Relaxed structures from a DFT study of an O vacancy near the interface of amorphous HfO2 on amorphous SiO2

They can include metastable forms and reference structures, such as a clean host or a free molecule. Learned potentials proposed many of the starting structures, and made any amorphous part.

A reaction's end (H2Hf40O149Si35), relaxed in r2SCAN:
226
Lattice="11 0 0 0 11 0 0 0 24.3671" pbc="T T T"
O 7.041 3.682 0.073
Si 7.999 2.364 0.187
Hf 8.035 7.339 0.171
Hf 3.32 10.753 0.23
O 1.204 3.251 0.587
O 0.811 8.724 0.602
O 7.026 1.246 0.908
Hf 4.323 7.587 0.899
O 9.302 2.78 1.105
Hf 10.593 4.591 1.17
O 6.234 8.008 1.199
O 1.64 0.256 1.284
O 9.047 8.711 1.401
Hf 7.254 10.084 1.447
Hf 10.814 10.39 1.424
O 8.713 5.84 1.552
O 3.985 0.886 1.888
O 3.479 9.284 1.866
O 8.981 0.119 2.018
Hf 2.222 2.079 2.094
O 0.658 5.819 2.305
O 4.138 3.375 2.535
O 3.436 6.694 2.478
Hf 5.636 1.956 2.72
O 0.124 1.312 2.942
O 5.856 10.792 2.923
O 7.365 2.994 3.001
O 0.191 9.085 3.028
Hf 9.218 1.857 3.138
Hf 1.623 7.582 3.247
O 9.808 4.077 3.257
Hf 7.904 4.95 3.269
O 7.5 9.044 3.256
O 1.47 3.39 3.444
Hf 9.327 8.225 3.406
Hf 3.729 10.438 3.507
Hf 4.022 5.087 3.684
O 5.986 5.487 3.656
O 2.519 0.962 3.932
O 8.135 0.547 4.396
Hf 0.371 4.915 4.377
O 8.343 6.634 4.385
O 10.898 7.034 4.407
O 2.787 8.729 4.455
O 5.321 1.714 4.64
O 2.176 5.94 4.595
Hf 6.71 10.023 4.774
Hf 1.12 1.904 5.044
O 9.968 2.258 5.227
O 4.733 10.167 5.202
O 3.922 3.902 5.342
O 9.255 9.072 5.284
O 7.626 4.389 5.516
O 6.178 8.168 5.529
O 4.47 6.324 5.553
O 0.302 0.111 5.799
Hf 6.533 6.193 5.769
O 1.295 3.823 5.853
Hf 9.231 0.246 6.065
O 10.136 5.213 6.065
Hf 4.134 8.397 6.145
Hf 9.847 7.235 6.22
Hf 4.497 2.221 6.396
H 7.448 10.44 6.532
O 2.479 1.649 6.631
Hf 2.774 5.16 6.578
Hf 9.025 3.513 6.686
O 8.233 1.656 7.142
O 8.058 6.831 7.069
O 0.495 7.975 7.083
O 2.751 9.765 7.301
Hf 0.77 10.014 7.418
O 5.05 0.566 7.519
O 3.203 7.028 7.466
O 5.916 2.99 7.678
O 9.723 10.267 7.782
O 3.429 3.732 7.949
O 5.084 8.859 7.933
O 10.89 3.066 7.995
O 1.264 5.468 8.005
O 5.846 5.868 8.04
Hf 1.767 2.284 8.477
Hf 6.696 1.177 8.57
O 8.721 4.299 8.557
O 0.77 0.546 8.738
Hf 1.7 7.353 8.79
Hf 3.929 10.383 8.933
Hf 7.812 6.175 8.973
Hf 10.8 4.671 9.235
O 9.831 6.568 9.188
H 7.851 10.425 9.216
Hf 5.068 4.144 9.267
Hf 4.902 7.451 9.348
O 3.315 1.326 9.426
O 0.497 8.911 9.461
O 3.171 8.521 9.643
Hf 9.794 0.005 9.728
O 8.477 1.61 9.731
O 6.962 7.791 9.729
O 3.788 5.847 9.928
O 5.76 10.785 9.873
O 5.982 2.402 10.122
O 1.358 3.526 10.231
O 6.788 4.885 10.263
O 1.073 6.243 10.472
Hf 7.967 3.261 10.737
O 9.19 9.369 10.805
Hf 10.457 7.773 10.852
Hf 7.09 9.539 10.879
O 3.941 3.653 10.997
O 9.882 3.864 10.98
O 10.729 0.937 11.167
O 5.128 8.456 11.233
Hf 4.18 1.643 11.341
O 3.635 10.612 11.319
Hf 2.569 5.075 11.467
O 8.978 6.677 11.767
Hf 0.277 2.619 11.889
O 7.456 0.035 12.102
Si 4.152 9.363 12.19
O 2.365 1.917 12.313
O 7.786 2.613 12.549
O 0.441 7.856 12.529
O 5.418 1.553 12.849
O 7.291 8.28 12.873
Si 7.003 1.269 13.037
O 1.06 4.374 12.978
O 3.492 5.943 12.974
O 2.983 8.668 13.07
Si 8.407 7.102 13.199
O 5.244 9.816 13.35
Si 1.873 1.446 13.823
O 0.344 1.931 13.777
O 7.726 5.896 14.035
O 2.029 10.878 13.996
Si 0.091 7.626 14.078
Si 6.203 8.722 14.055
O 9.482 7.814 14.191
O 9.671 4.221 14.268
Si 4.349 6.105 14.327
O 5.398 7.361 14.325
Si 0.27 4.603 14.427
Si 2.327 9.365 14.39
O 7.415 0.948 14.568
O 5.082 4.67 14.564
O 0.465 6.183 14.669
O 2.821 2.196 14.874
O 0.959 8.697 14.91
Si 8.403 4.85 15.087
O 7.082 9.397 15.234
O 3.388 9.317 15.607
O 7.238 3.884 15.702
O 3.521 6.376 15.713
Si 7.651 10.869 15.723
O 0.706 3.905 15.819
Si 5.621 3.965 15.927
O 4.98 2.503 16.231
O 9.191 10.923 16.26
Si 3.435 2.042 16.358
O 9.058 5.615 16.355
O 0.322 1.437 16.842
O 3.177 0.557 16.908
O 6.773 0.27 17.012
Si 0.916 2.953 17.105
Si 3.361 9.979 17.077
O 5.072 4.86 17.184
Si 4.264 6.279 17.16
O 2.521 2.949 17.347
O 5.452 7.358 17.378
Si 10.021 0.658 17.452
O 4.749 9.795 17.813
Si 8.965 5.756 17.954
O 2.322 9.175 18.024
O 9.162 1.801 18.245
Si 6.164 10.389 18.197
O 3.176 6.609 18.313
O 7.709 6.605 18.386
O 0.192 3.459 18.471
O 10.276 6.514 18.5
Si 6.484 7.564 18.607
O 7.051 9.083 18.56
O 10.403 10.584 18.61
O 8.74 4.329 18.665
Si 9.706 3.111 19.042
Si 2.604 7.949 19.06
O 5.993 0.316 19.486
O 1.243 7.576 19.779
Si 10.698 7.209 19.89
O 5.854 7.168 20.048
Si 9.905 10.193 20.109
O 3.615 8.436 20.246
O 9.888 8.581 20.214
O 8.429 10.764 20.423
Si 7.033 0.521 20.684
O 9.677 2.913 20.664
O 7.221 2.105 20.823
O 10.48 6.155 21.111
Si 4.694 7.575 21.098
O 10.891 10.873 21.208
Si 8.376 2.878 21.637
O 3.923 6.279 21.692
O 7.811 4.342 22.01
O 6.34 10.953 22.018
O 5.4 8.481 22.265
O 0.97 1.859 22.622
Si 0.407 0.32 22.668
O 5.196 4.223 22.663
Si 10.646 6.564 22.675
O 1.012 7.499 22.658
O 2.583 4.101 22.78
Si 3.865 5.137 22.862
O 8.582 2.071 23.048
Si 6.139 9.72 23.006
O 1.715 10.277 22.98
Si 6.682 4.625 23.152
O 9.397 7.43 23.151
Si 1.966 2.791 23.524
O 6.763 6.152 23.586
Si 1.58 8.674 23.576
O 10.75 5.319 23.722
O 7.511 9.331 23.781
O 10.435 0.021 23.897
O 3.183 8.611 23.851
O 3.102 1.784 24.102
O 3.911 5.912 24.273
O 5.279 10.273 24.286

A reaction's end (H2Hf40O149Si35), relaxed in r2SCAN:
226
Lattice="11 0 0 0 11 0 0 0 24.3671" pbc="T T T"
O 7.063 3.633 0.071
Hf 8.003 7.33 0.14
Si 8.058 2.343 0.181
Hf 3.26 10.742 0.31
O 0.833 8.608 0.506
O 1.154 3.278 0.572
O 7.124 1.195 0.92
Hf 4.307 7.565 0.931
O 9.346 2.779 1.101
Hf 10.583 4.645 1.139
O 6.22 8.014 1.19
Hf 10.806 10.208 1.233
O 1.511 0.275 1.351
O 9.062 8.703 1.372
O 8.673 5.822 1.491
Hf 7.325 10.089 1.464
O 3.96 0.856 1.926
O 3.416 9.275 1.898
O 9.168 0.135 2.047
Hf 2.271 2.187 2.118
O 0.577 5.94 2.271
O 4.306 3.311 2.434
O 3.413 6.689 2.508
Hf 5.711 1.904 2.731
O 5.863 10.748 2.9
O 7.446 2.939 3.015
O 0.207 9.073 2.978
O 0.319 1.835 3.139
Hf 9.29 1.89 3.152
O 1.972 3.889 3.198
O 9.828 4.119 3.235
Hf 7.862 4.945 3.22
O 7.543 9.042 3.239
Hf 1.644 7.609 3.276
Hf 9.36 8.215 3.418
Hf 3.707 10.466 3.543
Hf 3.859 4.947 3.606
O 5.946 5.402 3.622
O 2.552 1.048 3.981
Hf 0.398 4.951 4.302
O 8.323 6.609 4.326
O 8.156 0.515 4.372
O 10.886 7.045 4.43
O 2.763 8.786 4.49
O 5.345 1.687 4.645
O 2.143 6.027 4.669
Hf 6.714 10 4.758
Hf 1.075 1.813 5.134
O 4.743 10.165 5.208
O 9.918 2.198 5.276
O 9.249 9.036 5.296
O 3.939 3.9 5.351
O 7.61 4.362 5.491
O 4.447 6.328 5.547
O 6.17 8.151 5.488
O 1.291 3.766 5.692
Hf 6.486 6.158 5.674
O 0.281 0.06 5.834
O 10.143 5.178 6.034
Hf 9.192 0.228 6.087
Hf 4.129 8.383 6.141
Hf 9.836 7.185 6.239
Hf 4.491 2.205 6.398
H 7.422 10.419 6.522
Hf 2.778 5.164 6.558
O 2.486 1.625 6.685
Hf 8.997 3.505 6.661
O 8.016 6.769 7.022
O 0.487 7.937 7.097
O 8.193 1.638 7.153
O 2.727 9.749 7.311
O 5.038 0.553 7.524
O 3.218 7.003 7.482
Hf 0.742 9.962 7.477
O 5.894 2.978 7.687
O 9.697 10.251 7.809
O 3.407 3.723 7.949
O 5.075 8.847 7.924
O 10.916 3.047 7.962
O 1.257 5.439 7.969
O 5.804 5.842 8.064
Hf 1.767 2.252 8.518
O 8.719 4.274 8.546
Hf 6.674 1.169 8.585
O 0.748 0.523 8.774
Hf 1.706 7.308 8.795
Hf 7.784 6.149 8.936
Hf 3.919 10.362 8.933
O 9.816 6.553 9.137
Hf 10.79 4.647 9.212
H 7.836 10.427 9.23
Hf 5.042 4.132 9.266
Hf 4.891 7.429 9.334
O 3.32 1.304 9.445
O 0.505 8.873 9.458
O 3.163 8.505 9.643
Hf 9.761 0.012 9.75
O 8.463 1.614 9.733
O 6.958 7.775 9.704
O 3.75 5.843 9.937
O 5.748 10.759 9.875
O 5.965 2.392 10.134
O 1.342 3.504 10.239
O 6.775 4.873 10.256
O 1.041 6.199 10.452
Hf 7.955 3.262 10.739
Hf 10.437 7.74 10.827
O 9.183 9.345 10.795
Hf 7.078 9.512 10.873
O 3.925 3.642 11.008
O 9.874 3.858 10.971
O 10.699 0.928 11.197
O 5.12 8.431 11.228
O 3.63 10.595 11.328
Hf 4.17 1.628 11.355
Hf 2.555 5.059 11.476
O 8.957 6.644 11.731
Hf 0.258 2.613 11.901
O 7.458 0.02 12.083
Si 4.147 9.34 12.188
O 2.349 1.902 12.316
O 7.786 2.6 12.547
O 0.431 7.804 12.504
O 5.419 1.533 12.851
O 7.283 8.252 12.852
Si 7.006 1.251 13.024
O 1.051 4.363 12.985
O 3.479 5.925 12.986
O 2.976 8.648 13.068
Si 8.393 7.065 13.166
O 5.243 9.79 13.346
Si 1.861 1.428 13.825
O 0.338 1.926 13.791
O 7.71 5.852 13.99
Si 6.205 8.695 14.043
O 2.014 10.858 13.989
Si 0.08 7.598 14.056
O 9.468 7.772 14.159
O 9.673 4.208 14.288
Si 4.349 6.082 14.331
O 5.401 7.335 14.32
Si 0.272 4.591 14.438
Si 2.312 9.346 14.383
O 7.418 0.924 14.552
O 5.078 4.643 14.562
O 0.463 6.17 14.679
O 2.824 2.159 14.877
O 0.934 8.684 14.883
Si 8.386 4.837 15.072
O 7.095 9.37 15.214
O 3.366 9.292 15.606
O 7.24 3.85 15.683
O 3.542 6.356 15.729
Si 7.665 10.841 15.699
O 0.721 3.9 15.829
Si 5.626 3.93 15.917
O 4.995 2.465 16.215
O 9.21 10.907 16.215
O 8.986 5.654 16.335
Si 3.451 2.008 16.355
O 0.345 1.418 16.813
O 3.208 0.527 16.924
O 6.796 0.232 16.998
Si 0.94 2.929 17.099
Si 3.377 9.946 17.079
O 5.083 4.814 17.183
Si 4.303 6.248 17.165
O 2.543 2.922 17.342
Si 10.043 0.632 17.41
O 5.519 7.299 17.369
O 4.779 9.739 17.789
Si 8.963 5.733 17.94
O 2.345 9.154 18.041
O 9.19 1.76 18.23
Si 6.189 10.346 18.18
O 3.234 6.598 18.329
O 0.222 3.418 18.472
O 10.295 6.478 18.451
O 7.74 6.561 18.494
O 10.421 10.537 18.546
O 8.764 4.28 18.602
Si 6.51 7.532 18.628
O 7.083 9.047 18.552
Si 9.728 3.076 19.021
Si 2.624 7.921 19.07
O 6.025 0.274 19.47
O 1.254 7.51 19.745
Si 10.701 7.177 19.845
O 5.838 7.168 20.055
Si 9.942 10.169 20.053
O 9.912 8.56 20.167
O 3.594 8.415 20.288
O 8.48 10.753 20.41
O 9.691 2.902 20.645
Si 7.069 0.489 20.665
O 7.247 2.075 20.806
O 10.436 6.143 21.074
Si 4.695 7.564 21.124
O 10.981 10.853 21.108
Si 8.394 2.854 21.622
O 3.943 6.26 21.73
O 7.808 4.308 22.003
O 6.373 10.936 22
O 5.415 8.474 22.277
Si 0.443 0.283 22.589
O 0.993 1.826 22.612
Si 10.624 6.581 22.627
O 1.01 7.496 22.55
O 5.195 4.181 22.687
O 2.588 4.079 22.796
Si 3.874 5.109 22.891
O 8.624 2.056 23.037
Si 6.105 9.742 23.018
O 1.749 10.252 22.963
O 9.385 7.454 23.128
Si 6.688 4.58 23.154
Si 1.937 2.786 23.546
Si 1.629 8.623 23.491
O 6.765 6.112 23.573
O 10.744 5.346 23.681
O 3.206 8.564 23.849
O 7.476 9.357 23.814
O 10.411 10.923 23.753
O 3.046 1.798 24.207
O 5.199 10.325 24.241
O 3.927 5.879 24.308

A reaction's end (H2Hf40O149Si35), relaxed in r2SCAN:
226
Lattice="11 0 0 0 11 0 0 0 24.3671" pbc="T T T"
O 7.064 3.64 0.068
Hf 8.004 7.338 0.138
Si 8.058 2.35 0.178
Hf 3.26 10.75 0.308
O 0.834 8.615 0.503
O 1.154 3.286 0.57
O 7.125 1.202 0.918
Hf 4.308 7.573 0.929
O 9.347 2.786 1.098
Hf 10.584 4.653 1.137
O 6.22 8.021 1.188
Hf 10.807 10.215 1.23
O 1.512 0.282 1.349
O 9.063 8.71 1.37
O 8.674 5.83 1.49
Hf 7.327 10.097 1.462
O 3.961 0.864 1.924
O 3.417 9.282 1.896
O 9.169 0.142 2.045
Hf 2.271 2.194 2.116
O 0.578 5.948 2.269
O 4.308 3.318 2.433
O 3.414 6.697 2.506
Hf 5.712 1.911 2.729
O 5.864 10.755 2.899
O 7.447 2.946 3.014
O 0.208 9.08 2.976
O 0.32 1.842 3.137
Hf 9.291 1.898 3.149
O 1.974 3.896 3.196
O 9.829 4.126 3.233
Hf 7.863 4.952 3.22
O 7.544 9.049 3.237
Hf 1.646 7.617 3.275
Hf 9.361 8.222 3.415
Hf 3.708 10.474 3.541
Hf 3.861 4.955 3.604
O 5.947 5.41 3.621
O 2.553 1.055 3.979
Hf 0.399 4.958 4.301
O 8.325 6.617 4.325
O 8.157 0.522 4.37
O 10.888 7.052 4.429
O 2.764 8.794 4.489
O 5.347 1.694 4.643
O 2.145 6.034 4.668
Hf 6.715 10.008 4.756
Hf 1.077 1.821 5.132
O 4.744 10.172 5.206
O 9.919 2.205 5.274
O 3.941 3.907 5.349
O 9.25 9.043 5.294
O 7.611 4.37 5.489
O 4.448 6.335 5.546
O 6.171 8.158 5.486
O 1.293 3.773 5.691
Hf 6.487 6.166 5.674
O 0.282 0.068 5.832
O 10.144 5.185 6.032
Hf 9.193 0.235 6.085
Hf 4.13 8.391 6.14
Hf 9.837 7.193 6.237
Hf 4.493 2.212 6.396
H 7.424 10.426 6.519
Hf 2.78 5.171 6.556
O 2.487 1.633 6.683
Hf 8.999 3.513 6.659
O 8.018 6.777 7.022
O 0.489 7.945 7.095
O 8.194 1.646 7.151
O 2.728 9.757 7.309
O 5.04 0.56 7.522
O 3.22 7.01 7.481
Hf 0.744 9.969 7.475
O 5.896 2.986 7.685
O 9.698 10.259 7.807
O 3.408 3.731 7.948
O 5.077 8.854 7.922
O 10.917 3.054 7.961
O 1.258 5.446 7.967
O 5.806 5.85 8.062
Hf 1.768 2.26 8.517
O 8.721 4.282 8.545
Hf 6.675 1.176 8.584
O 0.75 0.53 8.772
Hf 1.707 7.315 8.793
Hf 7.785 6.156 8.935
Hf 3.92 10.37 8.932
O 9.818 6.561 9.134
Hf 10.792 4.654 9.211
H 7.838 10.433 9.228
Hf 5.043 4.14 9.265
Hf 4.893 7.436 9.332
O 3.321 1.312 9.444
O 0.506 8.881 9.456
O 3.164 8.513 9.641
Hf 9.763 0.02 9.748
O 8.464 1.621 9.732
O 6.958 7.783 9.703
O 3.751 5.85 9.936
O 5.75 10.767 9.873
O 5.966 2.399 10.133
O 1.343 3.512 10.238
O 6.777 4.88 10.255
O 1.042 6.206 10.449
Hf 7.957 3.269 10.738
Hf 10.438 7.748 10.825
O 9.185 9.353 10.794
Hf 7.079 9.52 10.871
O 3.926 3.649 11.007
O 9.875 3.866 10.969
O 10.699 0.937 11.195
O 5.121 8.44 11.225
O 3.631 10.603 11.327
Hf 4.172 1.636 11.354
Hf 2.557 5.067 11.474
O 8.957 6.651 11.725
Hf 0.259 2.621 11.9
O 7.458 0.027 12.082
Si 4.147 9.347 12.186
O 2.35 1.91 12.316
O 7.788 2.606 12.546
O 0.433 7.807 12.502
O 7.284 8.258 12.848
O 5.421 1.541 12.85
Si 7.007 1.258 13.024
O 1.051 4.371 12.985
O 3.48 5.931 12.986
O 2.976 8.655 13.066
Si 8.393 7.071 13.161
O 5.244 9.796 13.345
Si 1.862 1.435 13.824
O 0.339 1.933 13.79
O 7.71 5.856 13.982
Si 6.207 8.702 14.04
O 2.016 10.865 13.988
Si 0.081 7.603 14.054
O 9.469 7.775 14.154
O 9.675 4.217 14.294
Si 4.351 6.088 14.33
O 5.404 7.342 14.317
Si 0.274 4.598 14.44
Si 2.312 9.352 14.381
O 7.42 0.931 14.551
O 5.08 4.649 14.56
O 0.466 6.177 14.682
O 2.825 2.164 14.877
O 0.932 8.692 14.879
Si 8.385 4.848 15.071
O 7.098 9.376 15.21
O 3.365 9.296 15.605
O 7.242 3.857 15.682
O 3.547 6.364 15.729
Si 7.666 10.848 15.697
O 0.725 3.905 15.83
Si 5.628 3.936 15.915
O 4.999 2.469 16.211
O 9.211 10.913 16.213
O 8.973 5.674 16.333
Si 3.455 2.012 16.354
O 0.348 1.421 16.811
O 3.219 0.532 16.924
O 6.795 0.236 16.995
Si 0.944 2.933 17.098
Si 3.38 9.95 17.078
O 5.083 4.816 17.183
Si 4.311 6.255 17.164
O 2.547 2.924 17.342
Si 10.046 0.636 17.407
O 5.536 7.297 17.363
O 4.783 9.734 17.786
Si 8.964 5.74 17.939
O 2.346 9.163 18.043
O 9.193 1.763 18.229
Si 6.191 10.347 18.177
O 3.247 6.611 18.329
O 10.299 6.482 18.447
O 0.227 3.419 18.473
O 7.747 6.563 18.517
O 7.09 9.051 18.547
O 10.424 10.539 18.542
O 8.77 4.282 18.589
Si 6.516 7.536 18.629
Si 9.732 3.08 19.017
Si 2.627 7.93 19.071
O 6.026 0.273 19.468
O 1.258 7.508 19.74
Si 10.705 7.18 19.841
O 5.833 7.181 20.052
Si 9.945 10.173 20.051
O 9.919 8.565 20.165
O 3.591 8.427 20.292
O 8.481 10.755 20.408
O 9.691 2.911 20.642
Si 7.071 0.492 20.662
O 7.249 2.078 20.8
O 10.438 6.148 21.072
Si 4.693 7.574 21.125
O 10.982 10.861 21.105
Si 8.393 2.86 21.618
O 3.942 6.269 21.729
O 7.806 4.313 21.998
O 6.376 10.944 21.999
O 5.417 8.482 22.277
O 1.01 7.504 22.547
Si 0.443 0.291 22.586
O 0.994 1.833 22.61
Si 10.625 6.588 22.625
O 5.194 4.189 22.684
O 2.588 4.087 22.795
Si 3.874 5.117 22.89
O 8.623 2.063 23.033
Si 6.107 9.75 23.017
O 1.749 10.26 22.961
O 9.385 7.461 23.125
Si 6.688 4.587 23.152
Si 1.937 2.794 23.544
Si 1.63 8.631 23.488
O 6.766 6.119 23.57
O 10.745 5.355 23.68
O 10.412 10.93 23.75
O 3.207 8.572 23.847
O 7.477 9.365 23.814
O 3.047 1.806 24.206
O 5.2 10.333 24.239
O 3.927 5.886 24.306

A reaction's end (H2Hf40O149Si35), relaxed in r2SCAN:
226
Lattice="11 0 0 0 11 0 0 0 24.3671" pbc="T T T"
O 7.054 3.722 0.059
Hf 8.055 7.381 0.149
Si 8.004 2.398 0.171
Hf 3.335 10.779 0.224
O 1.222 3.286 0.564
O 0.826 8.744 0.569
O 7.032 1.283 0.903
Hf 4.347 7.62 0.909
O 9.321 2.825 1.064
Hf 10.617 4.633 1.148
O 6.261 8.029 1.219
O 1.651 0.284 1.266
O 9.062 8.732 1.401
Hf 10.835 10.404 1.377
O 8.732 5.853 1.484
Hf 7.277 10.117 1.469
O 4.002 0.912 1.866
O 3.478 9.309 1.874
O 9.027 0.168 1.953
Hf 2.244 2.117 2.069
O 0.662 5.886 2.291
O 4.161 3.399 2.51
O 3.446 6.726 2.477
Hf 5.664 1.975 2.686
O 0.175 1.414 2.912
O 7.38 3.039 2.943
O 5.866 10.831 2.917
O 0.207 9.136 3.01
Hf 9.249 1.906 3.085
O 9.822 4.142 3.216
Hf 7.906 4.982 3.185
Hf 1.639 7.638 3.238
O 7.556 9.148 3.283
O 1.529 3.477 3.408
Hf 9.343 8.285 3.412
Hf 3.763 10.478 3.505
O 5.98 5.522 3.607
Hf 4.007 5.097 3.666
O 2.559 1.02 3.915
O 8.167 0.631 4.31
Hf 0.388 4.983 4.341
O 8.342 6.669 4.328
O 10.916 7.099 4.424
O 2.778 8.779 4.462
O 5.337 1.726 4.614
O 2.194 5.99 4.593
Hf 6.724 10.101 4.842
Hf 1.121 1.97 4.984
O 9.996 2.345 5.165
O 4.731 10.189 5.22
O 3.904 3.915 5.329
O 9.248 9.086 5.322
O 7.631 4.405 5.41
O 6.211 8.2 5.517
O 0.304 0.143 5.626
O 4.495 6.327 5.56
Hf 6.552 6.228 5.66
O 1.289 3.877 5.825
Hf 9.178 0.339 6.032
O 10.166 5.271 6.034
Hf 4.144 8.391 6.132
Hf 9.817 7.281 6.224
Hf 4.456 2.213 6.332
O 2.442 1.644 6.605
Hf 9.045 3.597 6.562
Hf 2.755 5.172 6.587
O 8.267 1.783 7.084
O 8.047 6.687 7.05
O 0.438 8.058 7.129
Hf 0.83 10.097 7.194
O 2.789 9.739 7.314
O 3.131 7.046 7.432
O 4.947 0.546 7.497
O 5.896 2.925 7.609
H 7.655 9.348 7.676
O 9.818 10.409 7.743
O 3.409 3.707 7.939
O 5.08 8.75 7.914
O 10.989 3.027 7.999
O 1.24 5.518 8.02
O 5.795 5.776 8.109
H 7.869 8.835 8.185
Hf 6.743 1.066 8.289
Hf 1.827 2.251 8.49
O 8.768 4.204 8.494
O 0.938 0.445 8.692
Hf 1.656 7.423 8.791
Hf 4.015 10.348 8.928
Hf 7.765 6.012 8.961
Hf 5.084 4.035 9.249
Hf 10.812 4.623 9.213
O 9.765 6.484 9.245
Hf 4.887 7.375 9.355
O 3.372 1.304 9.467
O 8.444 1.157 9.643
O 0.398 8.942 9.582
O 6.077 10.474 9.603
O 3.163 8.508 9.653
Hf 10.102 10.803 9.72
O 3.761 5.8 9.921
O 6.913 7.56 9.862
O 5.973 2.217 10.052
O 6.858 4.63 10.217
O 1.383 3.542 10.257
O 1.051 6.28 10.495
Hf 7.99 2.937 10.588
O 9.046 9.28 10.64
O 9.845 3.733 10.9
Hf 10.387 7.672 10.887
O 3.981 3.652 11.02
Hf 7.042 9.365 10.987
O 10.836 0.922 11.121
O 5.1 8.349 11.291
O 3.857 10.597 11.256
Hf 4.188 1.673 11.381
Hf 2.571 5.076 11.45
Hf 0.272 2.629 11.884
O 8.963 6.644 11.914
Si 4.157 9.323 12.202
O 7.337 10.892 12.169
O 2.363 1.895 12.326
O 7.858 2.44 12.448
O 0.33 7.949 12.567
O 5.426 1.573 12.893
Si 6.992 1.195 13.047
O 1.03 4.37 12.958
O 3.471 5.924 12.996
O 7.245 8.226 12.983
O 2.909 8.703 13.018
Si 8.38 7.075 13.334
O 5.193 9.762 13.408
Si 1.846 1.448 13.833
O 0.319 1.933 13.769
O 1.977 10.878 14.005
Si 0.043 7.65 14.117
Si 6.146 8.692 14.148
O 9.644 4.188 14.249
O 7.697 5.884 14.179
O 9.439 7.827 14.314
Si 0.24 4.599 14.406
Si 4.309 6.059 14.364
O 5.342 7.33 14.41
Si 2.297 9.367 14.38
O 7.418 0.931 14.584
O 5.062 4.633 14.592
O 0.425 6.181 14.629
O 2.799 2.196 14.88
O 0.956 8.683 14.947
Si 8.404 4.778 15.14
O 7.026 9.401 15.308
O 3.39 9.318 15.568
O 7.221 3.825 15.742
O 3.456 6.305 15.74
O 0.71 3.919 15.793
Si 7.649 10.868 15.756
Si 5.603 3.932 15.958
O 4.945 2.476 16.267
O 9.201 10.921 16.255
Si 3.393 2.03 16.372
O 9.146 5.459 16.403
O 0.298 1.471 16.832
O 3.089 0.543 16.896
Si 3.354 9.971 17.045
O 6.828 0.305 17.069
Si 0.891 2.985 17.094
O 5.07 4.85 17.206
Si 4.198 6.231 17.189
Si 10.006 0.687 17.447
O 2.494 2.958 17.354
O 5.312 7.383 17.431
O 4.76 9.866 17.748
Si 8.939 5.747 17.971
O 2.351 9.119 17.981
O 9.145 1.842 18.227
O 7.623 6.591 18.184
Si 6.165 10.405 18.213
O 3.093 6.518 18.34
O 0.154 3.513 18.445
O 10.203 6.578 18.516
Si 6.439 7.552 18.581
O 7.013 9.068 18.562
O 10.392 10.619 18.607
O 8.707 4.372 18.778
Si 2.598 7.912 19.046
Si 9.69 3.135 19.053
O 5.971 0.301 19.52
O 1.22 7.626 19.771
Si 10.676 7.255 19.895
O 5.901 7.131 20.054
Si 9.902 10.233 20.109
O 3.652 8.408 20.189
O 9.87 8.624 20.231
O 8.427 10.804 20.425
Si 7.027 0.553 20.696
O 9.694 2.891 20.668
O 7.216 2.14 20.8
O 10.479 6.188 21.106
Si 4.73 7.582 21.081
O 10.915 10.911 21.181
Si 8.38 2.892 21.626
O 3.941 6.312 21.701
O 7.839 4.365 21.998
O 6.357 0.012 22.051
O 5.425 8.531 22.22
Si 0.441 0.349 22.638
O 1.004 1.888 22.597
O 5.222 4.257 22.647
O 1.048 7.524 22.628
Si 10.676 6.599 22.665
O 2.611 4.135 22.774
Si 3.893 5.168 22.867
O 8.567 2.078 23.033
Si 6.154 9.751 23.006
O 1.746 10.301 22.953
Si 6.708 4.664 23.133
O 9.44 7.476 23.153
Si 1.99 2.822 23.508
O 6.788 6.196 23.548
Si 1.611 8.698 23.55
O 10.79 5.35 23.699
O 3.209 8.633 23.848
O 7.524 9.358 23.78
O 10.461 0.046 23.857
O 3.12 1.814 24.093
O 3.95 5.938 24.28
O 5.288 10.276 24.292
